Relaxed crystal structures

MgFe2Ti2Sn(PO4)6 (R3), relaxed in r2SCAN+U:
{"group": "R3", "cell": {"a": 8.571, "c": 21.564}, "sites": [["Mg", "3a", 0, 0, 0], ["Fe", "3a", 0, 0, 0.1431], ["Fe", "3a", 0, 0, 0.6458], ["Ti", "3a", 0, 0, 0.351], ["Ti", "3a", 0, 0, 0.85], ["Sn", "3a", 0, 0, 0.5041], ["P", "9b", 0.006, 0.7103, 0.7443], ["P", "9b", 0.0458, 0.3719, 0.9137], ["O", "9b", 0.0165, 0.8149, 0.687], ["O", "9b", 0.0251, 0.8337, 0.41], ["O", "9b", 0.0262, 0.1819, 0.9174], ["O", "9b", 0.1361, 0.4688, 0.8542], ["O", "9b", 0.1445, 0.6699, 0.4707], ["O", "9b", 0.1543, 0.4724, 0.9714], ["O", "9b", 0.1608, 0.4761, 0.2492], ["O", "9b", 0.1708, 0.6849, 0.7425]]}

FeTiSn(PO4)3 (R3c), relaxed in r2SCAN+U:
{"group": "R3c", "cell": {"a": 8.384, "c": 23.545}, "sites": [["Fe", "6a", 0, 0, 0], ["Ti", "6a", 0, 0, 0.1936], ["Sn", "6a", 0, 0, 0.3677], ["P", "18b", 0.0005, 0.2856, 0.0914], ["O", "18b", 0.0436, 0.2032, 0.7417], ["O", "18b", 0.0701, 0.2218, 0.0413], ["O", "18b", 0.1577, 0.4864, 0.1029], ["O", "18b", 0.164, 0.4588, 0.8115]]}

SrMgFe2Ti2(PO4)6 (R3), relaxed in r2SCAN+U:
{"group": "R3", "cell": {"a": 8.582, "c": 21.53}, "sites": [["Sr", "3a", 0, 0, 0], ["Mg", "3a", 0, 0, 0.5002], ["Fe", "3a", 0, 0, 0.1445], ["Fe", "3a", 0, 0, 0.6436], ["Ti", "3a", 0, 0, 0.3509], ["Ti", "3a", 0, 0, 0.8508], ["P", "9b", 0.0058, 0.7109, 0.2447], ["P", "9b", 0.0465, 0.3707, 0.4149], ["O", "9b", 0.0025, 0.1983, 0.6887], ["O", "9b", 0.0045, 0.8096, 0.1875], ["O", "9b", 0.0165, 0.8285, 0.9124], ["O", "9b", 0.0368, 0.1852, 0.4184], ["O", "9b", 0.1453, 0.6713, 0.9716], ["O", "9b", 0.1516, 0.4765, 0.7508], ["O", "9b", 0.1554, 0.4736, 0.4727], ["O", "9b", 0.1759, 0.6946, 0.2423]]}

Mg2Fe2Ti2VO4(PO4)5 (P1), relaxed in r2SCAN+U:
{"group": "P1", "cell": {"a": 8.487, "b": 8.492, "c": 8.448, "alpha": 118.65, "beta": 61.26, "gamma": 118.88}, "sites": [["Mg", "1a", 0.0134, 1.0157, 0.0053], ["Mg", "1a", 0.4894, 0.5055, 0.5123], ["Fe", "1a", 0.1484, 0.8621, 0.143], ["Fe", "1a", 0.6416, 0.3525, 0.6295], ["Ti", "1a", 0.3497, 0.6475, 0.3578], ["Ti", "1a", 0.8541, 0.1334, 0.848], ["V", "1a", 0.7495, 0.55, 0.0456], ["P", "1a", 0.4541, 0.9603, 0.7479], ["P", "1a", 0.0424, 0.2561, 0.4561], ["P", "1a", 0.2449, 0.4573, 0.9529], ["P", "1a", 0.9498, 0.7514, 0.5407], ["P", "1a", 0.5462, 0.0453, 0.244], ["O", "1a", 0.9946, 0.1853, 0.6171], ["O", "1a", 0.8127, 0.3624, 0.9946], ["O", "1a", 0.6192, -0.0039, 0.806], ["O", "1a", 0.4937, 0.8841, 0.3166], ["O", "1a", 0.3139, 0.5064, 0.1163], ["O", "1a", 0.1109, 0.6823, 0.4921], ["O", "1a", 0.5693, 0.5635, 0.264], ["O", "1a", 0.4297, 0.7612, 0.5956], ["O", "1a", 0.2346, 0.4194, 0.4541], ["O", "1a", 0.0909, 0.2573, 0.9401], ["O", "1a", 0.9424, 0.9077, 0.7391], ["O", "1a", 0.7438, 0.0538, 0.0878], ["O", "1a", 0.6724, 0.5031, 0.8778], ["O", "1a", 0.5047, 0.1136, 0.6728], ["O", "1a", 0.887, 0.3237, 0.4982], ["O", "1a", 0.1688, 0.6085, 1], ["O", "1a", 0.9972, 0.8276, 0.3887], ["O", "1a", 0.3957, -0.0023, 0.1668], ["O", "1a", 0.0651, 0.1029, 0.2602], ["O", "1a", 0.9229, 0.7658, 0.0556], ["O", "1a", 0.2663, 0.9586, 0.9126], ["O", "1a", 0.556, 0.2401, 0.4013], ["O", "1a", 0.4028, 0.445, 0.7577], ["O", "1a", 0.755, 0.5941, 0.553]]}

MgCdFe2Ti2(PO4)6 (R3), relaxed in r2SCAN+U:
{"group": "R3", "cell": {"a": 8.574, "c": 20.984}, "sites": [["Mg", "3a", 0, 0, 0], ["Cd", "3a", 0, 0, 0.5002], ["Fe", "3a", 0, 0, 0.1428], ["Fe", "3a", 0, 0, 0.6436], ["Ti", "3a", 0, 0, 0.3527], ["Ti", "3a", 0, 0, 0.8526], ["P", "9b", 0.003, 0.7081, 0.7461], ["P", "9b", 0.043, 0.3706, 0.9145], ["O", "9b", 0.0001, 0.8103, 0.8069], ["O", "9b", 0.0151, 0.831, 0.4181], ["O", "9b", 0.0286, 0.1835, 0.9215], ["O", "9b", 0.1405, 0.4669, 0.8544], ["O", "9b", 0.1428, 0.6747, 0.3538], ["O", "9b", 0.1477, 0.4768, 0.9742], ["O", "9b", 0.1582, 0.4798, 0.2457], ["O", "9b", 0.1727, 0.6918, 0.7408]]}

CaMgFe2Ti2(PO4)6 (R3), relaxed in r2SCAN+U:
{"group": "R3", "cell": {"a": 8.576, "c": 21.099}, "sites": [["Ca", "3a", 0, 0, 0], ["Mg", "3a", 0, 0, 0.4995], ["Fe", "3a", 0, 0, 0.1434], ["Fe", "3a", 0, 0, 0.6427], ["Ti", "3a", 0, 0, 0.3518], ["Ti", "3a", 0, 0, 0.8522], ["P", "9b", 0.0035, 0.7085, 0.2453], ["P", "9b", 0.0439, 0.3705, 0.4145], ["O", "9b", 0.0142, 0.8296, 0.9168], ["O", "9b", 0.0315, 0.1842, 0.4206], ["O", "9b", 0.1395, 0.468, 0.3545], ["O", "9b", 0.1423, 0.6732, 0.8534], ["O", "9b", 0.1441, 0.6678, 0.9727], ["O", "9b", 0.1492, 0.4762, 0.4738], ["O", "9b", 0.1558, 0.4792, 0.7463], ["O", "9b", 0.1741, 0.6936, 0.2406]]}

Mg2Fe2ZrTi(PO4)6 (R3), relaxed in r2SCAN+U:
{"group": "R3", "cell": {"a": 8.617, "c": 20.72}, "sites": [["Mg", "3a", 0, 0, 0], ["Mg", "3a", 0, 0, 0.4965], ["Fe", "3a", 0, 0, 0.1405], ["Fe", "3a", 0, 0, 0.6397], ["Zr", "3a", 0, 0, 0.8518], ["Ti", "3a", 0, 0, 0.3502], ["P", "9b", 0, 0.6989, 0.7424], ["P", "9b", 0.0046, 0.2957, 0.2451], ["O", "9b", 0.0018, 0.7994, 0.8039], ["O", "9b", 0.0116, 0.8346, 0.4173], ["O", "9b", 0.0162, 0.1951, 0.3047], ["O", "9b", 0.018, 0.1884, 0.9241], ["O", "9b", 0.1395, 0.6737, 0.3503], ["O", "9b", 0.1446, 0.4633, 0.8514], ["O", "9b", 0.1659, 0.6781, 0.7364], ["O", "9b", 0.1696, 0.4824, 0.2363]]}

Mg2FeAlTi2(PO4)6 (R3), relaxed in r2SCAN+U:
{"group": "R3", "cell": {"a": 8.493, "c": 20.393}, "sites": [["Mg", "3a", 0, 0, 0], ["Mg", "3a", 0, 0, 0.4992], ["Fe", "3a", 0, 0, 0.6413], ["Al", "3a", 0, 0, 0.1408], ["Ti", "3a", 0, 0, 0.3537], ["Ti", "3a", 0, 0, 0.8541], ["P", "9b", 0.0003, 0.7098, 0.2452], ["P", "9b", 0.0037, 0.2997, 0.7474], ["O", "9b", 0.0016, 0.2008, 0.6857], ["O", "9b", 0.0051, 0.1924, 0.8081], ["O", "9b", 0.0079, 0.8136, 0.3085], ["O", "9b", 0.0178, 0.1822, 0.4228], ["O", "9b", 0.0217, 0.8364, 0.9223], ["O", "9b", 0.1548, 0.6799, 0.853], ["O", "9b", 0.1682, 0.6886, 0.2374], ["O", "9b", 0.1696, 0.4914, 0.7434]]}
